Relaxed point defects in CaY4AgAlBi (Fmmm)

Each is one defect in a periodic cell, named by the atoms that it adds and removes. Nearby atoms may have rearranged, and its site needn't be the most stable one. Unless it was free, the lattice is the bulk crystal's, which may come from another functional.

One Bi vacancy (Ag8Al8Bi7Ca8Y32), relaxed in PBEsol:
63
Lattice="0 11.4337 0 0 0 13.29 11.2721 -17.1505 -6.645" pbc="T T T"
Y 11.255 -9.6 -4.692
Y 9.494 -5.736 -4.7
Y 11.242 -13.214 -4.649
Bi 8.423 -8.575 -3.322
Bi 8.43 -2.858 -3.322
Y 11.242 -15.37 -1.996
Y 11.255 -7.551 -1.953
Y 9.494 -11.415 -1.945
Y 3.864 -5.742 -1.924
Y 7.383 -5.732 -1.935
Y 5.624 -1.803 -1.947
Y 5.608 1.835 -1.928
Ag 11.268 -9.948 0.012
Ca 8.445 -8.571 0.019
Al 9.812 -5.71 -0.005
Ag 5.64 -4.231 -0.012
Ca 2.818 -2.858 -0.015
Ca 8.464 -2.855 -0.019
Al 4.175 0.007 0.037
Al 7.097 0.007 0.005
Al 1.461 5.71 0.037
Ag 5.616 -7.195 0.082
Ag 0.02 1.478 0.082
Ca 2.818 2.858 0.153
Y 9.525 -11.449 1.935
Y 7.414 -5.698 1.945
Y 3.893 -5.643 1.954
Y 5.653 -1.834 1.953
Y 1.743 -0.074 1.954
Y 5.667 1.781 1.996
Bi 8.478 -8.575 3.322
Bi 2.818 -2.858 3.322
Bi 8.485 -2.858 3.322
Y 5.667 -7.497 4.649
Y 9.525 -5.702 4.71
Y 5.653 -3.883 4.692
Y 3.893 -0.074 4.691
Y 7.414 -0.019 4.7
Y 1.743 5.791 4.691
Ca 2.818 2.858 6.492
Al 9.812 -11.44 6.65
Ca 8.445 -8.579 6.626
Ag 11.268 -7.203 6.633
Al 4.175 -5.723 6.608
Al 7.097 -5.724 6.64
Al 1.461 0.007 6.608
Ag 5.616 1.478 6.563
Ag 0.02 4.239 6.563
Ca 2.818 -2.858 6.66
Ca 8.464 -2.862 6.664
Ag 5.64 -1.486 6.657
Y 5.608 -7.552 8.573
Y 5.624 -3.914 8.592
Y 3.864 0.025 8.569
Y 7.383 0.015 8.58
Y 0.028 1.835 8.573
Y 1.772 5.692 8.569
Y 0.012 9.631 8.592
Bi 2.818 -2.858 9.967
Bi 2.818 2.858 9.967
Y 0.012 7.519 11.343
Y 1.772 0.025 11.366
Y 0.028 3.882 11.361
